Relaxed point defects in Cu2MgSnSe4 (I-42m)

Each is one defect in a periodic cell, named by the atoms that it adds and removes. Nearby atoms may have rearranged, and its site needn't be the most stable one. Unless it was free, the lattice is the bulk crystal's, which may come from another functional.

One Se vacancy (Cu12Mg6Se23Sn6, charge -2), relaxed in r2SCAN+rVV10:
47
Lattice="2.887 -8.661 -5.6838 2.887 8.661 -5.6838 8.661 -2.887 5.6838" pbc="T T T"
Cu 5.788 -2.952 -8.498
Cu 8.959 -0.28 -8.258
Cu 5.431 3.163 -8.226
Se 7.202 -1.429 -7.281
Se 4.268 1.404 -7.254
Se 4.387 -4.387 -7.186
Mg 8.627 -2.924 -5.721
Mg 2.911 2.93 -5.678
Sn 5.774 0.009 -5.64
Mg 8.626 2.854 -5.599
Mg 3.038 -8.517 -5.495
Sn 5.394 -6.154 -5.439
Se 7.126 -4.413 -4.353
Se 10.069 -1.455 -4.177
Se 13.083 -4.289 -4.077
Se 4.295 -1.466 -4.118
Se 4.365 4.341 -4.133
Se 7.18 1.458 -4.02
Cu 8.602 -5.731 -3.007
Cu 5.814 -2.956 -2.974
Cu 11.49 -2.914 -2.92
Cu 2.904 0.039 -2.844
Cu 8.683 -0.025 -2.832
Cu 5.725 2.939 -2.716
Se 7.014 -6.999 -1.712
Se 4.518 -4.561 -1.716
Se 10.08 -4.383 -1.613
Se 7.188 -1.486 -1.599
Se 10.132 1.454 -1.577
Se 7.274 4.379 -1.585
Se 1.341 -1.24 -1.526
Se 4.271 1.482 -1.491
Sn 8.616 -8.636 -0.224
Sn 2.936 -2.923 -0.207
Mg 11.573 -5.807 -0.055
Mg 5.776 0.034 -0.051
Sn 8.679 -2.895 -0.047
Sn 8.705 2.927 0.014
Se 10.072 -7.154 1.513
Se 7.233 -4.323 1.527
Se 4.412 -1.459 1.513
Se 10.124 -1.431 1.5
Se 7.229 1.435 1.551
Cu 8.72 0.025 2.837
Cu 8.702 -5.701 2.889
Cu 5.872 -2.836 2.869
Se 7.449 -1.549 4.149

One Sn vacancy (Cu12Mg6Se24Sn5, charge -4), relaxed in r2SCAN+rVV10:
47
Lattice="2.887 -8.661 -5.6838 2.887 8.661 -5.6838 8.661 -2.887 5.6838" pbc="T T T"
Mg 5.772 0.003 -11.235
Cu 8.608 -0.103 -8.459
Cu 5.891 -2.823 -8.441
Cu 5.627 2.891 -8.412
Se 4.335 -4.311 -7.25
Se 7.114 -1.32 -7.129
Se 4.466 1.323 -7.117
Mg 8.55 -2.772 -5.802
Mg 3.015 2.76 -5.783
Sn 5.771 -5.789 -5.685
Sn 11.536 0.028 -5.652
Sn 5.784 5.726 -5.675
Mg 3.009 -2.749 -5.632
Mg 8.528 2.738 -5.597
Se 7.088 1.296 -4.252
Se 4.419 -1.332 -4.232
Se 7.21 -4.304 -4.145
Se 10.083 -1.45 -4.149
Se 4.31 4.319 -4.128
Se 4.331 -7.165 -4.045
Se 12.961 -4.338 -4.03
Cu 5.886 2.84 -2.972
Cu 8.647 -5.757 -2.859
Cu 5.66 -2.827 -2.927
Cu 2.932 -0.106 -2.9
Cu 8.606 0.088 -2.94
Cu 11.598 -2.738 -2.759
Cu 11.557 2.877 -2.81
Cu 8.655 5.762 -2.835
Se 7.216 -7.219 -1.577
Se 10.11 -4.316 -1.575
Se 7.244 -1.475 -1.629
Se 4.317 1.469 -1.63
Se 10.122 -10.121 -1.518
Se 4.358 -4.346 -1.549
Se 1.42 -1.418 -1.483
Se 10.125 1.388 -1.538
Se 7.184 4.331 -1.544
Mg 5.782 -0.002 -0.125
Sn 8.648 -2.896 0.004
Sn 8.706 2.91 -0.022
Se 10.145 -7.156 1.518
Se 7.188 -4.382 1.55
Se 4.366 -1.415 1.51
Se 7.201 1.434 1.505
Se 10.114 -1.452 1.563
Cu 8.669 0.001 2.835

One Sn vacancy (Cu12Mg6Se24Sn5, charge -3, atomic moments summing to 0.8 μB), relaxed in r2SCAN+rVV10:
47
Lattice="2.887 -8.661 -5.6838 2.887 8.661 -5.6838 8.661 -2.887 5.6838" pbc="T T T"
Mg 5.77 0.007 -11.255
Cu 5.884 -2.827 -8.468
Cu 8.603 -0.096 -8.467
Cu 5.651 2.878 -8.433
Se 4.33 -4.311 -7.252
Se 7.104 -1.326 -7.162
Se 4.463 1.329 -7.151
Mg 8.534 -2.757 -5.758
Sn 5.783 -5.776 -5.704
Sn 11.54 0.031 -5.657
Mg 3.017 2.747 -5.745
Sn 5.781 5.742 -5.671
Mg 3.007 -2.756 -5.62
Mg 8.541 2.762 -5.592
Se 4.439 -1.308 -4.263
Se 7.094 1.295 -4.267
Se 4.346 -7.161 -4.077
Se 12.951 -4.353 -4.067
Se 7.195 -4.301 -4.135
Se 10.088 -1.435 -4.124
Se 4.335 4.309 -4.106
Cu 5.916 2.831 -2.951
Cu 8.641 -5.756 -2.861
Cu 5.638 -2.819 -2.934
Cu 2.942 -0.123 -2.901
Cu 8.6 0.097 -2.93
Cu 11.605 -2.755 -2.77
Cu 11.555 2.871 -2.81
Cu 8.658 5.757 -2.834
Se 7.214 -7.215 -1.567
Se 10.107 -4.324 -1.571
Se 7.233 -1.477 -1.622
Se 4.319 1.462 -1.63
Se 10.115 -10.115 -1.521
Se 4.348 -4.335 -1.544
Se 1.423 -1.424 -1.491
Se 10.133 1.383 -1.529
Se 7.178 4.35 -1.527
Mg 5.773 -0.006 -0.11
Sn 8.648 -2.895 -0.001
Sn 8.682 2.89 -0.026
Se 10.143 -7.168 1.534
Se 4.356 -1.419 1.532
Se 7.194 1.431 1.516
Se 7.2 -4.373 1.557
Se 10.113 -1.466 1.571
Cu 8.668 -0.002 2.833

One interstitial Se atom (Cu12Mg6Se25Sn6, charge -2), loosely relaxed in r2SCAN+rVV10:
49
Lattice="2.887 -8.661 -5.6838 2.887 8.661 -5.6838 8.661 -2.887 5.6838" pbc="T T T"
Cu 5.861 -2.977 -8.465
Cu 5.746 2.861 -8.506
Se 4.399 -4.439 -7.26
Se 7.245 -1.383 -7.278
Se 4.26 1.569 -7.131
Mg 8.658 -2.933 -5.891
Sn 5.839 -5.844 -5.666
Sn 5.743 0.019 -5.733
Sn 5.81 5.781 -5.637
Mg 2.987 8.552 -5.589
Mg 8.625 2.877 -5.535
Sn 10.758 -5.021 -4.849
Se 10.186 -1.625 -4.262
Se 7.195 -4.284 -4.173
Se 4.346 -1.508 -4.189
Se 4.321 4.293 -4.168
Se 4.363 -7.212 -4.082
Se 7.181 1.347 -4.083
Se 13.193 -4.313 -3.994
Se 9.794 -7.682 -3.564
Cu 8.698 -0.225 -3.079
Cu 8.629 -5.709 -2.881
Cu 2.981 -0.06 -2.857
Cu 5.882 -8.641 -2.847
Cu 5.698 -2.967 -2.823
Cu 11.695 -2.855 -2.783
Cu 5.797 2.887 -2.839
Se 10.232 1.297 -2.015
Se 7.25 4.412 -1.767
Se 7.266 -1.58 -1.676
Se 10.14 -4.321 -1.571
Se 1.508 -1.461 -1.571
Se 4.41 1.404 -1.564
Se 4.328 -4.396 -1.501
Se 10.109 -10.339 -1.404
Se 7.171 -7.166 -1.437
Mg 11.597 -5.827 -0.105
Mg 6.129 0.116 -0.11
Sn 8.694 -8.708 -0.026
Sn 8.713 -2.885 0.005
Mg 11.301 0.182 -0.018
Se 8.647 1.296 -0.012
Se 4.418 -1.293 1.396
Se 10.175 -7.226 1.488
Se 7.237 -4.264 1.571
Se 10.175 -1.507 1.61
Cu 8.761 -5.704 2.738
Cu 5.742 -2.758 2.698
Cu 8.73 -0.283 3.096

One interstitial Se atom (Cu12Mg6Se25Sn6, charge -1, atomic moments summing to 0.8 μB), loosely relaxed in r2SCAN+rVV10:
49
Lattice="2.887 -8.661 -5.6838 2.887 8.661 -5.6838 8.661 -2.887 5.6838" pbc="T T T"
Mg 5.805 -0.102 -11.261
Cu 5.851 -2.955 -8.465
Cu 5.755 2.846 -8.504
Se 7.199 -1.329 -7.3
Se 4.419 -4.425 -7.231
Se 4.255 1.575 -7.133
Mg 8.567 -2.872 -5.874
Mg 2.95 -2.935 -5.754
Sn 5.832 -5.867 -5.659
Sn 5.715 0.043 -5.711
Mg 8.631 2.876 -5.554
Sn 10.792 -5.147 -4.928
Se 10.193 -1.658 -4.297
Se 7.197 -4.295 -4.168
Se 4.354 -1.506 -4.159
Se 4.319 4.314 -4.157
Se 4.35 -7.229 -4.088
Se 7.186 1.363 -4.085
Se 13.095 -4.334 -3.967
Se 9.893 -7.585 -3.593
Cu 8.694 -0.258 -3.14
Cu 5.899 -8.63 -2.859
Cu 8.699 -5.656 -2.897
Cu 5.714 -2.974 -2.811
Cu 2.98 -0.072 -2.827
Cu 5.763 2.874 -2.844
Cu 11.649 -2.853 -2.743
Se 10.293 1.247 -2.11
Se 7.265 -1.569 -1.674
Se 7.157 4.411 -1.701
Se 7.192 -7.146 -1.469
Se 4.322 -4.394 -1.507
Se 10.143 -4.303 -1.512
Se 1.486 -1.446 -1.532
Se 4.412 1.384 -1.538
Se 10.112 -10.282 -1.438
Se 8.757 1.266 -0.175
Mg 6.106 0.084 -0.071
Sn 8.682 -8.686 -0.031
Sn 2.924 -2.881 0.036
Sn 8.685 -2.868 0.029
Mg 11.32 0.184 -0.022
Se 4.42 -1.344 1.443
Se 10.188 -7.246 1.49
Se 7.236 -4.283 1.589
Se 10.194 -1.513 1.609
Cu 8.808 -5.692 2.723
Cu 5.734 -2.815 2.777
Cu 8.771 -0.258 3.071

One interstitial Mg atom (Cu12Mg7Se24Sn6, charge +1, atomic moments summing to 0.7 μB), relaxed in r2SCAN+rVV10:
49
Lattice="2.887 -8.661 -5.6838 2.887 8.661 -5.6838 8.661 -2.887 5.6838" pbc="T T T"
Cu 5.79 -2.84 -8.491
Se 4.347 -4.294 -7.262
Se 7.237 -1.416 -7.224
Se 4.391 1.443 -7.249
Mg 2.944 -8.573 -5.721
Sn 5.775 -5.725 -5.687
Mg 2.917 -2.927 -5.675
Sn 5.78 -0.015 -5.653
Mg 8.625 2.847 -5.673
Mg 8.651 -2.82 -5.634
Mg 3.129 2.884 -5.612
Se 4.357 -7.175 -4.118
Se 7.247 -4.318 -4.113
Se 13.101 -4.241 -4.11
Se 4.293 -1.431 -4.117
Se 10.127 -1.412 -4.085
Se 7.211 1.434 -4.1
Se 4.389 4.422 -4.075
Cu 5.725 -2.915 -2.921
Cu 11.604 -2.85 -2.863
Cu 5.818 2.927 -2.876
Cu 5.765 -8.627 -2.831
Cu 2.927 -5.753 -2.817
Cu 8.624 -5.762 -2.79
Cu 2.927 -0.023 -2.75
Cu 8.657 0.009 -2.816
Cu 8.646 5.817 -2.8
Se 10.296 -4.48 -1.71
Se 10.112 -10.063 -1.576
Se 7.22 -7.214 -1.55
Se 1.434 -1.443 -1.556
Se 4.312 1.537 -1.614
Se 7.161 4.405 -1.552
Se 4.355 -4.312 -1.544
Se 7.134 -1.418 -1.538
Se 10.132 1.445 -1.439
Mg 5.561 0.028 -0.061
Sn 8.674 -8.639 0.018
Sn 8.649 -3.254 -0.017
Sn 2.925 -2.848 0.004
Mg 8.662 -0.101 0.002
Sn 8.696 3.128 0.008
Se 10.168 -1.439 1.523
Se 7.228 1.467 1.451
Se 10.132 -7.224 1.591
Se 4.327 -1.407 1.604
Se 7.053 -4.478 1.727
Cu 8.713 -5.77 2.804
Cu 8.696 0.021 2.835

One interstitial Sn atom (Cu12Mg6Se24Sn7, charge +2), relaxed in r2SCAN+rVV10:
49
Lattice="2.887 -8.661 -5.6838 2.887 8.661 -5.6838 8.661 -2.887 5.6838" pbc="T T T"
Mg 5.838 -0.017 -11.28
Cu 5.655 -2.901 -8.497
Cu 8.638 -0.047 -8.468
Se 7.108 -1.441 -7.269
Se 4.351 1.396 -7.345
Se 4.332 -4.376 -6.941
Mg 8.572 -2.787 -5.687
Sn 5.718 0.012 -5.671
Sn 5.944 -5.858 -5.512
Se 9.915 -6.854 -4.313
Se 7.183 1.458 -4.151
Se 4.284 4.385 -4.212
Se 12.883 -4.274 -4.144
Se 4.348 -1.437 -4.056
Se 10.074 -1.411 -4.144
Se 4.363 -7.211 -4.044
Se 7.231 -4.23 -4.045
Cu 5.749 2.954 -2.98
Cu 11.457 -2.86 -2.863
Cu 8.635 0.026 -2.895
Cu 2.917 -5.756 -2.816
Cu 5.769 -2.851 -2.761
Cu 11.551 2.888 -2.824
Cu 8.555 -5.672 -2.691
Cu 2.972 -0.062 -2.661
Se 7.022 4.602 -1.803
Se 7.232 -7.27 -1.556
Se 7.266 -1.42 -1.56
Se 4.377 1.524 -1.61
Se 9.969 1.55 -1.637
Se 10.069 -10.241 -1.505
Se 4.347 -4.331 -1.544
Se 10.131 -4.327 -1.518
Se 1.429 -1.453 -1.526
Sn 8.492 3.256 -0.298
Mg 11.645 0.04 -0.244
Mg 5.81 0.049 -0.083
Sn 8.697 -8.655 0.023
Mg 5.785 -5.806 -0.021
Sn 8.61 -2.936 -0.005
Sn 2.951 -2.846 -0.007
Mg 11.462 -5.708 0.157
Se 10.282 -1.64 1.504
Se 4.336 -1.31 1.497
Se 10.09 -7.236 1.641
Se 7.207 -4.356 1.566
Sn 9.687 1.182 1.648
Cu 5.777 -2.806 2.64
Cu 9.167 -0.641 3.446

One interstitial Sn atom (Cu12Mg6Se24Sn7, charge +1, atomic moments summing to 0.7 μB), loosely relaxed in r2SCAN+rVV10:
49
Lattice="2.887 -8.661 -5.6838 2.887 8.661 -5.6838 8.661 -2.887 5.6838" pbc="T T T"
Mg 5.851 -0.024 -11.247
Cu 8.716 -0.044 -8.452
Cu 5.816 2.878 -8.483
Cu 5.746 -2.903 -8.381
Se 4.377 1.385 -7.288
Se 7.212 -1.436 -7.186
Se 4.342 -4.365 -6.967
Mg 2.964 2.818 -5.833
Sn 5.747 -0.023 -5.655
Mg 8.672 2.808 -5.673
Mg 8.574 -2.869 -5.583
Sn 11.581 -0.019 -5.637
Sn 5.909 -5.848 -5.52
Mg 2.832 -2.855 -5.528
Se 4.226 4.391 -4.227
Se 10.117 -1.474 -4.114
Se 7.183 1.426 -4.103
Se 4.385 -7.238 -4.019
Se 7.163 -4.263 -3.975
Se 12.981 -4.282 -4.029
Se 4.319 -1.422 -4.045
Cu 5.663 2.894 -3.004
Cu 8.616 -0.076 -2.891
Cu 8.666 -5.721 -2.793
Cu 11.5 -2.905 -2.787
Cu 11.534 2.793 -2.76
Cu 5.692 -2.857 -2.731
Cu 2.859 -0.053 -2.722
Se 6.751 4.681 -1.898
Se 10.031 1.337 -1.598
Se 4.289 1.488 -1.626
Se 10.082 -10.227 -1.498
Se 7.3 -7.24 -1.547
Se 4.33 -4.362 -1.486
Se 10.131 -4.364 -1.497
Se 1.409 -1.486 -1.513
Se 7.23 -1.476 -1.532
Sn 8.78 3.629 -0.708
Mg 5.875 0.156 -0.112
Sn 8.592 -2.987 0.016
Sn 2.953 -2.834 0.036
Se 7.076 2.089 1.042
Se 10.17 -1.597 1.507
Se 4.411 -1.26 1.46
Sn 9.597 1.447 1.471
Se 10.113 -7.263 1.641
Se 7.189 -4.405 1.626
Cu 5.723 -2.852 2.721
Cu 9.061 -0.477 3.33

Se in place of one Cu atom (Cu11Mg6Se25Sn6, charge +3), loosely relaxed in r2SCAN+rVV10:
48
Lattice="2.887 -8.661 -5.6838 2.887 8.661 -5.6838 8.661 -2.887 5.6838" pbc="T T T"
Cu 5.749 -2.96 -8.546
Cu 8.838 -0.161 -8.389
Se 7.194 -1.499 -7.29
Se 4.144 1.264 -7.271
Se 4.313 -4.372 -7.239
Sn 5.851 -5.748 -5.736
Mg 2.938 -2.857 -5.708
Mg 8.669 -2.884 -5.704
Sn 5.827 -0.027 -5.703
Sn 11.553 -0.02 -5.652
Sn 5.713 5.815 -5.636
Se 7.188 1.485 -4.15
Se 4.588 -7.458 -4.109
Se 7.258 -4.351 -4.116
Se 12.961 -4.4 -4.119
Se 4.328 -1.387 -4.149
Se 10.068 -1.419 -4.116
Se 4.325 4.285 -4.139
Cu 5.898 -2.763 -2.985
Se 3.04 -5.788 -2.885
Cu 11.424 -2.997 -2.931
Cu 2.872 0.013 -2.859
Cu 8.622 0.037 -2.881
Cu 8.666 -5.791 -2.823
Cu 5.762 2.883 -2.83
Cu 11.386 3.016 -2.733
Cu 8.673 5.795 -2.724
Se 4.521 -4.132 -1.601
Se 1.455 -1.413 -1.571
Se 7.233 -1.416 -1.565
Se 4.33 1.421 -1.594
Se 7.197 4.32 -1.563
Se 10.148 -10.075 -1.515
Se 7.258 -7.224 -1.523
Se 10.071 -4.355 -1.537
Se 10.023 1.455 -1.55
Mg 5.817 -5.793 0.017
Sn 8.663 -2.862 0.017
Mg 5.771 0.014 -0.016
Mg 11.475 0.029 -0.014
Sn 8.577 2.867 0.022
Mg 11.494 5.708 0.013
Se 4.402 -1.5 1.55
Se 9.912 -6.956 1.585
Se 7.158 -4.264 1.564
Se 10.105 -1.441 1.566
Se 7.184 1.413 1.587
Cu 8.664 -0.007 2.81

Se in place of one Cu atom (Cu11Mg6Se25Sn6, charge +1), loosely relaxed in r2SCAN+rVV10:
48
Lattice="2.887 -8.661 -5.6838 2.887 8.661 -5.6838 8.661 -2.887 5.6838" pbc="T T T"
Cu 5.797 -2.879 -8.526
Se 5.165 3.18 -7.839
Se 4.411 -4.364 -7.264
Se 7.26 -1.431 -7.306
Se 3.988 1.041 -7.017
Mg 8.68 -2.911 -5.752
Sn 5.86 -5.847 -5.742
Mg 3.017 -2.948 -5.688
Sn 11.528 -0.085 -5.727
Mg 2.92 2.972 -5.673
Sn 5.857 -0.118 -5.631
Se 4.353 -7.127 -4.192
Se 7.286 -4.374 -4.183
Se 13.051 -4.351 -4.181
Se 4.35 -1.48 -4.068
Se 10.082 -1.48 -4.13
Se 7.236 1.443 -4.147
Se 4.385 4.351 -4.096
Cu 11.418 -3.1 -2.984
Cu 5.736 -8.571 -2.931
Cu 8.652 -5.833 -2.867
Cu 5.915 -2.888 -2.936
Cu 5.812 2.884 -2.855
Cu 11.387 3.016 -2.867
Cu 2.874 0.006 -2.846
Cu 8.665 0 -2.848
Se 10.151 -10.103 -1.576
Se 7.225 -7.253 -1.574
Se 1.445 -1.462 -1.61
Se 7.28 -1.489 -1.565
Se 4.412 1.39 -1.62
Se 10.095 1.45 -1.579
Se 7.256 4.329 -1.598
Se 10.097 -4.473 -1.519
Se 4.441 -4.202 -1.525
Mg 5.829 -5.814 -0.006
Sn 8.746 -2.896 0.012
Sn 2.884 -2.8 0.043
Mg 0.087 0.024 -0.018
Mg 5.839 -0.018 -0.027
Sn 8.664 2.886 -0.014
Se 9.906 -7.046 1.498
Se 7.142 -4.221 1.517
Se 7.249 1.431 1.549
Se 4.341 -1.361 1.565
Se 10.126 -1.41 1.582
Cu 8.689 0.016 2.845
Cu 5.733 -2.796 2.861

Se in place of one Mg atom (Cu12Mg5Se25Sn6, charge +2), relaxed in r2SCAN+rVV10:
48
Lattice="2.887 -8.661 -5.6838 2.887 8.661 -5.6838 8.661 -2.887 5.6838" pbc="T T T"
Cu 5.79 -2.919 -8.47
Cu 8.645 0.022 -8.481
Cu 5.743 2.898 -8.475
Se 4.296 -4.345 -7.248
Se 7.202 -1.441 -7.207
Se 4.322 1.43 -7.218
Sn 5.764 -5.79 -5.715
Mg 8.64 -2.915 -5.671
Sn 11.534 -0.021 -5.681
Se 2.877 8.587 -5.653
Sn 5.773 0.01 -5.644
Sn 5.786 5.746 -5.644
Se 7.172 -4.366 -4.114
Se 4.343 -1.466 -4.111
Se 10.101 -1.461 -4.118
Se 7.23 1.451 -4.111
Se 4.326 4.32 -4.098
Se 4.296 -7.209 -3.999
Se 12.966 -4.373 -3.957
Cu 8.629 -5.768 -2.858
Cu 2.902 -0.015 -2.874
Cu 8.676 0.002 -2.851
Cu 5.809 -2.891 -2.83
Cu 11.521 -2.888 -2.798
Cu 5.786 2.877 -2.833
Se 10.089 -10.039 -1.713
Se 1.492 -1.499 -1.687
Se 7.233 -7.221 -1.569
Se 10.08 -4.351 -1.569
Se 4.329 -4.313 -1.578
Se 7.232 -1.434 -1.573
Se 4.327 1.429 -1.567
Se 10.128 1.452 -1.587
Se 7.225 4.347 -1.571
Mg 5.772 -5.775 -0.009
Mg 11.547 -5.753 -0.008
Sn 8.664 -2.874 -0.021
Mg 5.797 0.007 -0.009
Mg 11.547 0.012 -0.008
Sn 8.674 2.886 -0.048
Se 10.118 -7.235 1.534
Se 7.217 -4.305 1.539
Se 10.121 -1.452 1.539
Se 4.303 -1.4 1.562
Se 7.224 1.492 1.553
Cu 8.675 -5.778 2.772
Cu 5.748 -2.842 2.813
Cu 8.676 0.018 2.752

Se in place of one Mg atom (Cu12Mg5Se25Sn6, charge -2), loosely relaxed in r2SCAN+rVV10:
48
Lattice="2.887 -8.661 -5.6838 2.887 8.661 -5.6838 8.661 -2.887 5.6838" pbc="T T T"
Cu 5.817 -3.036 -8.379
Se 7.29 -1.436 -7.276
Se 4.394 1.528 -7.221
Se 4.296 -4.382 -7.133
Se 3.053 7.317 -5.789
Mg 8.672 -2.913 -5.688
Sn 5.848 0.019 -5.732
Mg 2.931 2.96 -5.68
Sn 5.417 5.977 -5.702
Mg 2.879 -2.878 -5.615
Sn 5.719 -5.811 -5.541
Se 4.203 -7.223 -4.19
Se 4.388 -1.359 -4.161
Se 10.111 -1.444 -4.161
Se 7.196 -4.26 -4.09
Se 7.278 1.438 -4.128
Se 4.382 4.24 -4.007
Se 12.897 -4.415 -3.733
Cu 3.006 0.293 -3.017
Cu 5.735 -8.516 -2.931
Cu 3.002 -5.693 -2.861
Cu 8.666 -5.727 -2.837
Cu 5.696 -2.886 -2.773
Cu 8.69 -0.03 -2.828
Cu 5.902 2.853 -2.768
Cu 11.508 -2.759 -2.717
Se 1.701 -1.529 -2.234
Se 7.191 -7.167 -1.572
Se 10.129 1.439 -1.61
Se 10.121 -10.204 -1.532
Se 10.098 -4.292 -1.488
Se 7.199 -1.422 -1.545
Se 4.356 1.512 -1.484
Se 7.31 4.332 -1.499
Se 4.226 -4.235 -1.449
Sn 8.684 -8.729 -0.138
Mg 5.726 -5.713 -0.052
Sn 8.642 -2.837 0.044
Mg 5.753 0.004 0.038
Sn 8.823 2.938 0.084
Se 10.064 -7.313 1.477
Se 7.122 -4.256 1.541
Se 4.219 -1.404 1.512
Se 10.04 -1.271 1.527
Se 7.204 1.49 1.542
Cu 8.579 -5.832 2.609
Cu 5.681 -2.762 2.825
Cu 8.519 0.035 2.936

Se in place of one Mg atom (Cu12Mg5Se25Sn6, charge -4), loosely relaxed in r2SCAN+rVV10:
48
Lattice="2.887 -8.661 -5.6838 2.887 8.661 -5.6838 8.661 -2.887 5.6838" pbc="T T T"
Cu 8.624 0.017 -8.53
Cu 5.759 2.814 -8.535
Cu 5.821 -2.9 -8.254
Se 4.342 -4.452 -7.22
Se 7.576 -1.674 -7.157
Se 4.068 1.795 -7.135
Sn 5.798 0.013 -5.981
Sn 11.386 -0.035 -5.716
Mg 8.562 2.761 -5.652
Sn 5.786 5.632 -5.703
Sn 5.586 -6.01 -5.532
Mg 8.729 -3.029 -5.455
Mg 2.752 2.964 -5.404
Se 4.357 -1.482 -4.232
Se 4.09 -7.465 -4.07
Se 7.125 -4.44 -4.094
Se 7.159 1.411 -4.058
Se 10.073 -1.437 -3.993
Se 4.344 4.35 -3.982
Se 13.172 -4.131 -3.612
Cu 11.49 2.649 -3.109
Cu 8.717 -5.868 -2.975
Cu 5.739 -2.902 -2.864
Cu 2.942 -0.096 -2.866
Cu 8.625 0.056 -2.715
Cu 5.806 2.882 -2.694
Cu 11.516 -2.808 -2.594
Se 9.779 -9.943 -1.83
Se 1.597 -1.839 -1.837
Se 7.149 -7.152 -1.604
Se 4.377 -4.459 -1.592
Se 10.021 -4.356 -1.562
Se 7.173 -1.466 -1.533
Se 4.284 1.404 -1.531
Se 10.238 1.383 -1.505
Se 7.187 4.471 -1.523
Sn 9.305 3.523 -0.172
Mg 11.583 -5.778 -0.109
Sn 8.59 -2.948 0.048
Mg 5.898 0.149 0.018
Se 7.406 1.679 1.327
Se 10.158 -7.318 1.355
Se 4.264 -1.342 1.357
Se 7.082 -4.433 1.532
Se 10.002 -1.518 1.689
Cu 5.544 -2.871 2.614
Cu 8.527 0.14 2.744
Se 8.402 -3.192 4.523

Se in place of one Mg atom (Cu12Mg5Se25Sn6, charge -1, atomic moments summing to 0.7 μB), loosely relaxed in r2SCAN+rVV10:
48
Lattice="2.887 -8.661 -5.6838 2.887 8.661 -5.6838 8.661 -2.887 5.6838" pbc="T T T"
Cu 5.762 -3.004 -8.421
Se 7.262 -1.451 -7.288
Se 4.286 -4.38 -7.155
Se 4.358 1.471 -7.247
Se 3.281 7.507 -5.833
Mg 8.642 -2.908 -5.681
Sn 5.862 0.027 -5.744
Mg 2.922 2.928 -5.7
Sn 5.538 5.94 -5.678
Sn 5.705 -5.822 -5.573
Mg 2.881 -2.877 -5.633
Se 4.42 -1.383 -4.185
Se 4.208 -7.226 -4.12
Se 7.172 -4.292 -4.099
Se 10.08 -1.435 -4.143
Se 7.251 1.448 -4.109
Se 4.339 4.274 -4.051
Se 12.936 -4.397 -3.901
Cu 3.048 0.287 -3.095
Cu 5.751 -8.528 -2.898
Cu 2.92 -5.686 -2.843
Cu 8.628 -5.725 -2.817
Cu 5.715 -2.896 -2.77
Cu 11.506 -2.83 -2.802
Cu 8.687 0.008 -2.815
Cu 5.835 2.874 -2.8
Se 1.801 -1.554 -2.227
Se 10.118 1.488 -1.557
Se 10.12 -10.193 -1.468
Se 7.178 -7.164 -1.538
Se 4.267 -4.281 -1.463
Se 10.102 -4.309 -1.516
Se 7.21 -1.426 -1.549
Se 4.34 1.488 -1.497
Se 7.257 4.334 -1.522
Sn 8.653 -8.719 -0.102
Mg 5.741 -5.718 0.002
Sn 8.655 -2.849 0.025
Mg 5.757 -0.01 0.025
Sn 8.68 2.9 0.089
Se 10.046 -7.271 1.503
Se 10.035 -1.287 1.53
Se 7.148 -4.239 1.566
Se 4.262 -1.4 1.557
Se 7.169 1.461 1.593
Cu 8.592 -5.777 2.7
Cu 5.717 -2.762 2.865
Cu 8.517 0.005 2.959

Cu in place of one Se atom (Cu13Mg6Se23Sn6, charge -1), relaxed in r2SCAN+rVV10:
48
Lattice="2.887 -8.661 -5.6838 2.887 8.661 -5.6838 8.661 -2.887 5.6838" pbc="T T T"
Cu 5.721 -2.979 -8.508
Cu 8.783 -0.275 -8.49
Cu 5.453 3.006 -8.388
Se 7.12 -1.415 -7.331
Se 4.219 1.382 -7.265
Se 4.334 -4.405 -7.192
Mg 8.726 -2.822 -5.837
Sn 5.722 0.004 -5.648
Mg 8.632 2.839 -5.627
Sn 5.605 -5.973 -5.531
Mg 3.161 -8.406 -5.196
Se 7.268 -4.286 -4.395
Se 10.115 -1.406 -4.22
Se 4.343 4.361 -4.165
Se 13.027 -4.324 -4.072
Se 4.274 -1.469 -4.102
Se 7.163 1.438 -4.065
Cu 4.81 -6.742 -3.233
Cu 8.601 -5.754 -3.035
Cu 5.827 -2.957 -3.013
Cu 11.448 -2.941 -2.918
Cu 8.669 -0.03 -2.86
Cu 2.835 -0.016 -2.799
Cu 5.71 2.927 -2.801
Se 4.549 -4.678 -1.862
Se 6.944 -7.043 -1.822
Se 10.051 -4.409 -1.617
Se 7.185 -1.494 -1.618
Se 10.093 1.454 -1.583
Se 7.282 4.329 -1.628
Se 4.285 1.446 -1.528
Se 10.372 -10.287 -1.412
Se 1.241 -1.18 -1.421
Sn 8.667 -8.643 -0.268
Sn 2.881 -2.93 -0.296
Sn 8.667 -2.903 -0.059
Mg 11.534 -5.808 -0.024
Mg 5.776 -0.007 -0.033
Mg 11.53 0.048 0.012
Sn 8.682 2.912 0.01
Se 10.015 -7.145 1.534
Se 7.218 -4.327 1.51
Se 4.396 -1.537 1.488
Se 10.107 -1.457 1.501
Se 7.239 1.404 1.56
Cu 8.667 -5.664 2.929
Cu 5.902 -2.836 2.895
Cu 8.662 -0.058 2.872
